Relaxed crystal structures

PtCu2P2 (I4/mcm), relaxed in r2SCAN+rVV10:
{"group": "I4/mcm", "cell": {"a": 6.012, "c": 8.072}, "sites": [["Pt", "4c", 0, 0, 0], ["Cu", "8e", 0.25, 0.25, 0.25], ["P", "8h", 0.1287, 0.6287, 0]]}

PtCu2P2 (P-3m1), relaxed in r2SCAN+rVV10:
{"group": "P-3m1", "cell": {"a": 3.842, "c": 5.554}, "sites": [["Pt", "1a", 0, 0, 0], ["P", "2d", "1/3", "2/3", 0.2172], ["Cu", "2d", "1/3", "2/3", 0.6275]]}

PtCu2P2 (P21/c), relaxed in r2SCAN+rVV10:
{"group": "P2_1/c", "cell": {"a": 4.318, "b": 5.871, "c": 5.939, "beta": 104.68}, "sites": [["Pt", "2a", 0, 0, 0], ["P", "4e", -0.0962, 0.6198, 0.857], ["Cu", "4e", 0.4125, 0.7598, 0.8232]]}

PtCu2P2 (P-1), relaxed in r2SCAN+rVV10:
{"group": "P-1", "cell": {"a": 5.69, "b": 5.713, "c": 30.604, "alpha": 87.38, "beta": 84.8, "gamma": 90.04}, "sites": [["Pt", "1a", 0, 0, 0], ["Pt", "1e", 0.5, 0.5, 0], ["P", "2i", 0.5998, 0.8845, 0.0207], ["P", "2i", 0.88, 0.3845, 0.0207], ["P", "2i", 0.3542, 0.3717, 0.0732], ["P", "2i", 0.0741, 0.8717, 0.0732], ["Pt", "2i", 0.4542, -0.0231, 0.0938], ["Pt", "2i", -0.0459, 0.4771, 0.0939], ["P", "2i", 0.5541, 0.5822, 0.1144], ["P", "2i", 0.8344, 0.0819, 0.1147], ["P", "2i", 0.3076, 0.0702, 0.1671], ["P", "2i", 0.0284, 0.5706, 0.1672], ["Pt", "2i", -0.0921, -0.0459, 0.1882], ["Pt", "2i", 0.4082, 0.4537, 0.1874], ["P", "2i", 0.5088, 0.8382, 0.2076], ["P", "2i", 0.7881, 0.3384, 0.2082], ["P", "2i", 0.2639, 0.3251, 0.2618], ["P", "2i", -0.019, 0.8272, 0.2635], ["Pt", "2i", 0.3639, -0.066, 0.2793], ["Pt", "2i", -0.1318, 0.4332, 0.2801], ["P", "2i", 0.473, 0.5503, 0.2987], ["P", "2i", 0.7397, 0.0495, 0.3039], ["Cu", "2i", 0.4269, 0.9799, 0.3599], ["Cu", "2i", 0.6261, 0.3918, 0.3596], ["Cu", "2i", 0.2024, 0.5884, 0.3566], ["Cu", "2i", 1.0182, 0.1717, 0.3528], ["Cu", "2i", 0.8934, 0.4726, 0.4142], ["Cu", "2i", 0.0896, 0.8719, 0.4133], ["Cu", "2i", 0.2858, 0.2724, 0.4131], ["Cu", "2i", 0.4913, 0.6693, 0.4155], ["Cu", "2i", 0.6982, 0.0679, 0.4144], ["Cu", "2i", 0.3645, 0.9597, 0.4708], ["Cu", "2i", 0.5633, 0.3546, 0.4711], ["Cu", "2i", 0.7644, 0.7556, 0.4716], ["Cu", "2i", 0.9641, 0.1564, 0.4716], ["Cu", "2i", 0.1636, 0.5585, 0.4715]]}

PtCu2P2 (P-1), relaxed in r2SCAN+rVV10:
{"group": "P-1", "cell": {"a": 5.709, "b": 5.736, "c": 34.305, "alpha": 89.48, "beta": 89.7, "gamma": 89.8}, "sites": [["Pt", "1a", 0, 0, 0], ["Pt", "1e", 0.5, 0.5, 0], ["P", "2i", 0.6096, 0.8883, 0.0183], ["P", "2i", 0.8896, 0.3886, 0.0183], ["P", "2i", 0.3883, 0.3857, 0.0649], ["P", "2i", 0.1082, 0.8855, 0.0649], ["Pt", "2i", 0.4975, -0.0052, 0.0832], ["Pt", "2i", -0.0024, 0.495, 0.0831], ["P", "2i", 0.6073, 0.6044, 0.1014], ["P", "2i", 0.8865, 0.1045, 0.1016], ["P", "2i", 0.3843, 0.1013, 0.1484], ["P", "2i", 0.1059, 0.6019, 0.1481], ["Pt", "2i", -0.0056, -0.0105, 0.1666], ["Pt", "2i", 0.4952, 0.4887, 0.1662], ["P", "2i", 0.6029, 0.8773, 0.185], ["P", "2i", 0.8852, 0.3785, 0.1844], ["P", "2i", 0.384, 0.3729, 0.2313], ["P", "2i", 0.1017, 0.8738, 0.2321], ["Pt", "2i", 0.4882, -0.0227, 0.25], ["Pt", "2i", -0.0059, 0.4847, 0.2483], ["P", "2i", 0.6095, 0.5924, 0.2665], ["P", "2i", 0.8713, 0.0971, 0.2659], ["P", "2i", 0.3625, -0.0141, 0.3247], ["P", "2i", 0.127, 0.5403, 0.3195], ["Pt", "2i", 0.5117, 0.3742, 0.3207], ["Cu", "2i", 0.9757, 0.1592, 0.3253], ["Cu", "2i", 0.852, 0.4626, 0.3711], ["Cu", "2i", 0.0563, 0.8375, 0.3697], ["Cu", "2i", 0.245, 0.2525, 0.3774], ["Cu", "2i", 0.4645, 0.6794, 0.3727], ["Cu", "2i", 0.6573, 0.0575, 0.3728], ["Cu", "2i", 0.3509, -0.0492, 0.4253], ["Cu", "2i", 0.5549, 0.3607, 0.4234], ["Cu", "2i", 0.7581, 0.7552, 0.4236], ["Cu", "2i", 0.9469, 0.1488, 0.4237], ["Cu", "2i", 0.1527, 0.5574, 0.4246], ["Cu", "2i", 0.8504, 0.4513, 0.4746], ["Cu", "2i", 0.0497, 0.8506, 0.4755], ["Cu", "2i", 0.2509, 0.2521, 0.4741], ["Cu", "2i", 0.4532, 0.6518, 0.4749], ["Cu", "2i", 0.6502, 0.0517, 0.4746]]}

PtCu2P2 (Pc), relaxed in r2SCAN+rVV10:
{"group": "Pc", "cell": {"a": 34.426, "b": 5.71, "c": 5.706, "beta": 94}, "sites": [["P", "2a", -0.0182, 0.142, 0.11], ["Pt", "2a", -0.0003, 0.2474, 0.4967], ["P", "2a", 0.0159, 0.362, 0.8915], ["P", "2a", 0.0642, 0.138, 0.4148], ["Pt", "2a", 0.0821, 0.2512, 0.0326], ["P", "2a", 0.1002, 0.3597, 0.6512], ["P", "2a", 0.1469, 0.1401, 0.1699], ["Pt", "2a", 0.1652, 0.2498, 0.5675], ["P", "2a", 0.1836, 0.3604, 0.9651], ["P", "2a", 0.2301, 0.1398, 0.4847], ["Pt", "2a", 0.2484, 0.25, 0.1026], ["P", "2a", 0.2668, 0.3602, 0.7205], ["P", "2a", 0.3133, 0.1398, 0.24], ["Pt", "2a", 0.3316, 0.25, 0.6375], ["P", "2a", 0.35, 0.3602, 1.0351], ["P", "2a", 0.3965, 0.1399, 0.555], ["Pt", "2a", 0.4148, 0.2501, 0.1728], ["P", "2a", 0.4331, 0.3603, 0.7906], ["P", "2a", 0.4798, 0.1397, 0.3115], ["Pt", "2a", 0.4979, 0.2499, 0.7087], ["P", "2a", 0.516, 0.3607, 1.1058], ["P", "2a", 0.5643, 0.1369, 0.6317], ["Pt", "2a", 0.5801, 0.2512, 0.2508], ["P", "2a", 0.599, 0.3668, 0.8688], ["Cu", "2a", 0.6494, 0.2256, 0.0956], ["Cu", "2a", 0.6439, 0.2302, 0.5719], ["Cu", "2a", 0.6907, -0.008, 0.3515], ["Cu", "2a", 0.6849, 0.5114, 0.3491], ["Cu", "2a", 0.7282, 0.2644, 0.1261], ["Cu", "2a", 0.7279, 0.2648, 0.6089], ["Cu", "2a", 0.767, -0.0076, 0.3838], ["Cu", "2a", 0.7711, 0.5076, 0.3857], ["Cu", "2a", 0.8095, 0.2359, 0.159], ["Cu", "2a", 0.8093, 0.2358, 0.6445], ["Cu", "2a", 0.8531, -0.0079, 0.4199], ["Cu", "2a", 0.8474, 0.507, 0.418], ["Cu", "2a", 0.8908, 0.2722, 0.1952], ["Cu", "2a", 0.8907, 0.2741, 0.6794], ["Cu", "2a", 0.9272, 0.0042, 0.4538], ["Cu", "2a", 0.9375, 0.5217, 0.4633]]}

PtCu2P2 (Cmc21), relaxed in r2SCAN+rVV10:
{"group": "Cmc2_1", "cell": {"a": 3.81, "b": 133.415, "c": 4.451}, "sites": [["P", "4a", 0, 0.2442, 0.192], ["Pt", "4a", 0.5, 0.2393, 0.4942], ["P", "4a", 0, 0.2344, 0.7965], ["P", "4a", 0.5, 0.2227, 0.2965], ["Pt", "4a", 0, 0.2179, -0.0057], ["P", "4a", 0.5, 0.213, 0.692], ["P", "4a", 0, 0.2013, 0.1919], ["Pt", "4a", 0.5, 0.1964, 0.4942], ["P", "4a", 0, 0.1916, 0.7964], ["P", "4a", 0.5, 0.1799, 0.2965], ["Pt", "4a", 0, 0.175, -0.0058], ["P", "4a", 0.5, 0.1701, 0.692], ["P", "4a", 0, 0.1585, 0.1917], ["Pt", "4a", 0.5, 0.1536, 0.4941], ["P", "4a", 0, 0.1487, 0.7962], ["P", "4a", 0.5, 0.137, 0.2964], ["Pt", "4a", 0, 0.1322, -0.0061], ["P", "4a", 0.5, 0.1273, 0.6916], ["P", "4a", 0, 0.1156, 0.1912], ["Pt", "4a", 0.5, 0.1108, 0.4939], ["P", "4a", 0, 0.1059, 0.7947], ["P", "4a", 0.5, 0.0939, 0.2939], ["Pt", "4a", 0, 0.0897, -0.006], ["P", "4a", 0.5, 0.0834, 0.6854], ["Cu", "4a", 0, 0.0724, -0.2357], ["Cu", "4a", 0, 0.0635, 0.2559], ["Cu", "4a", 0, 0.0438, 0.2579], ["Cu", "4a", 0, 0.0243, 0.2567], ["Cu", "4a", 0, 0.0533, 0.7595], ["Cu", "4a", 0, 0.034, 0.7582], ["Cu", "4a", 0, 0.0146, 0.756], ["Cu", "4a", 0, -0.0049, 0.7555], ["Cu", "4a", 0.5, 0.0631, 0.6059], ["Cu", "4a", 0.5, 0.0437, 0.596], ["Cu", "4a", 0.5, 0.0243, 0.593], ["Cu", "4a", 0.5, 0.0048, 0.5926], ["Cu", "4a", 0.5, 0.075, 0.1802], ["Cu", "4a", 0.5, 0.0538, 0.1002], ["Cu", "4a", 0.5, 0.0341, 0.0944], ["Cu", "4a", 0.5, 0.0147, 0.0928]]}

PtCu2P2 (P1), relaxed in r2SCAN+rVV10:
{"group": "P1", "cell": {"a": 5.729, "b": 5.726, "c": 34.246, "alpha": 85.38, "beta": 92.75, "gamma": 90.04}, "sites": [["Pt", "1a", 0, 0, 0], ["Pt", "1a", 0.4927, 0.5047, 0.0005], ["Pt", "1a", 0.5252, -0.0376, 0.0825], ["Pt", "1a", 0.0264, 0.4626, 0.0837], ["Pt", "1a", 0.0496, -0.0784, 0.1667], ["Pt", "1a", 0.5494, 0.4219, 0.1666], ["Pt", "1a", 0.5735, -0.1183, 0.2503], ["Pt", "1a", 0.0736, 0.3816, 0.2503], ["Pt", "1a", 0.0976, -0.1586, 0.334], ["Pt", "1a", 0.5977, 0.3415, 0.334], ["Pt", "1a", 0.6221, -0.1988, 0.4178], ["Pt", "1a", 0.1217, 0.3011, 0.4176], ["Pt", "1a", 0.1458, -0.2377, 0.5007], ["Pt", "1a", 0.6462, 0.261, 0.5018], ["Pt", "1a", 0.6807, -0.2762, 0.5847], ["Pt", "1a", 0.1681, 0.2162, 0.5825], ["P", "1a", 0.3747, 0.1265, -0.0196], ["P", "1a", 0.1096, 0.6292, -0.0196], ["P", "1a", 0.6145, 0.8845, 0.0154], ["P", "1a", 0.8977, 0.3881, 0.0183], ["P", "1a", 0.4085, 0.3601, 0.0649], ["P", "1a", 0.1321, 0.8599, 0.0647], ["P", "1a", 0.6408, 0.5651, 0.1012], ["P", "1a", 0.9205, 0.0632, 0.1011], ["P", "1a", 0.434, 0.0408, 0.148], ["P", "1a", 0.155, 0.541, 0.1486], ["P", "1a", 0.665, 0.8031, 0.1849], ["P", "1a", 0.9442, 0.3025, 0.185], ["P", "1a", 0.458, 0.2802, 0.2319], ["P", "1a", 0.1786, 0.7803, 0.232], ["P", "1a", 0.6892, 0.4831, 0.2687], ["P", "1a", 0.9685, -0.0169, 0.2687], ["P", "1a", 0.4821, -0.0394, 0.3156], ["P", "1a", 0.2028, 0.4606, 0.3156], ["P", "1a", 0.7132, 0.7224, 0.3524], ["P", "1a", 0.9925, 0.2224, 0.3524], ["P", "1a", 0.5062, 0.1999, 0.3994], ["P", "1a", 0.2271, 0.6996, 0.3993], ["P", "1a", 0.7372, 0.4023, 0.4363], ["P", "1a", 1.0167, -0.0973, 0.4358], ["P", "1a", 0.5309, -0.1187, 0.4833], ["P", "1a", 0.2513, 0.3804, 0.483], ["P", "1a", 0.7631, 0.6417, 0.5199], ["P", "1a", 1.0385, 0.1409, 0.5189], ["P", "1a", 0.5597, 0.1173, 0.5694], ["P", "1a", 0.067, 0.833, 0.6037], ["P", "1a", 0.2752, 0.6249, 0.5667], ["P", "1a", 0.7994, 0.3317, 0.605], ["Cu", "1a", 0.0849, 0.2676, 0.6614], ["Cu", "1a", 0.2573, 0.7234, 0.665], ["Cu", "1a", 0.4023, 0.4516, 0.6268], ["Cu", "1a", 0.4891, 0.0856, 0.6633], ["Cu", "1a", 0.7221, 0.4855, 0.6667], ["Cu", "1a", 0.8652, 0.8846, 0.6616], ["Cu", "1a", 0.5954, 0.7656, 0.7143], ["Cu", "1a", 0.8039, 0.1583, 0.7151], ["Cu", "1a", 0.0056, 0.5659, 0.717], ["Cu", "1a", 0.1976, 0.9716, 0.7168], ["Cu", "1a", 0.3956, 0.3715, 0.7122], ["Cu", "1a", 0.116, 0.2438, 0.7666], ["Cu", "1a", 0.3176, 0.6406, 0.7665], ["Cu", "1a", 0.5149, 0.0454, 0.7657], ["Cu", "1a", 0.7108, 0.4402, 0.765], ["Cu", "1a", -0.0882, 0.8411, 0.7666], ["Cu", "1a", 0.6292, 0.7155, 0.8166], ["Cu", "1a", 0.8259, 0.121, 0.8167], ["Cu", "1a", 0.0263, 0.5162, 0.8167], ["Cu", "1a", 0.2301, 0.9197, 0.8163], ["Cu", "1a", 0.4317, 0.3177, 0.8175], ["Cu", "1a", 0.1412, 0.1957, 0.8675], ["Cu", "1a", 0.343, 0.5972, 0.8672], ["Cu", "1a", 0.5419, -0.0113, 0.8679], ["Cu", "1a", 0.7449, 0.3915, 0.8699], ["Cu", "1a", -0.056, 0.7952, 0.866], ["Cu", "1a", 0.6401, 0.6712, 0.92], ["Cu", "1a", 0.7803, 0.327, 0.9566], ["Cu", "1a", -0.1314, 0.0401, 0.9174], ["Cu", "1a", 0.0674, 0.4993, 0.9179], ["Cu", "1a", 0.2656, 0.8776, 0.9233], ["Cu", "1a", 0.4449, 0.2627, 0.9176]]}

PtCu2P2 (Cmmm), relaxed in r2SCAN+rVV10:
{"group": "Cmmm", "cell": {"a": 3.932, "b": 14.504, "c": 2.845}, "sites": [["Pt", "2a", 0, 0, 0], ["Cu", "4j", 0, 0.2964, 0.5], ["P", "4j", 0, 0.1299, 0.5]]}

PtCu2P2 (Cmcm), no spin, relaxed in r2SCAN+rVV10:
{"group": "Cmcm", "cell": {"a": 4.989, "b": 15.167, "c": 5.288}, "sites": [["Pt", "4c", 0, 0.0202, 0.25], ["P", "8f", 0, 0.1308, 0.9629], ["Cu", "8d", 0.25, 0.25, 0]]}

PtCu2P2 (Pca21), relaxed in r2SCAN+rVV10:
{"group": "Pca2_1", "cell": {"a": 5.723, "b": 34.147, "c": 5.702}, "sites": [["P", "4a", 0.3896, 0.0234, 0.3952], ["Pt", "4a", 0.5, 0.0418, 0.0052], ["P", "4a", 0.6103, 0.0602, 0.6152], ["P", "4a", 0.3896, 0.1071, 0.1151], ["Pt", "4a", 0.5001, 0.1255, 0.5052], ["P", "4a", 0.6104, 0.1439, 0.8951], ["P", "4a", 0.3897, 0.1908, 0.3946], ["Pt", "4a", 0.5004, 0.2089, 0.0048], ["P", "4a", 0.6119, 0.2273, 0.6156], ["P", "4a", 0.3939, 0.2755, 0.1131], ["Pt", "4a", 0.5031, 0.2918, 0.5048], ["P", "4a", 0.6164, 0.3125, 0.89], ["Cu", "4a", 0.2374, 0.3413, 0.7298], ["Cu", "4a", 0.5292, 0.3758, 0.4798], ["Cu", "4a", 0.53, 0.3767, 0.9675], ["Cu", "4a", 0.2557, 0.4152, 0.2229], ["Cu", "4a", 0.7447, 0.4217, 0.2235], ["Cu", "4a", 0.4853, 0.4589, 0.4767], ["Cu", "4a", 0.4853, 0.4588, -0.0297], ["Cu", "4a", 0.25, 0.5018, 0.2235]]}
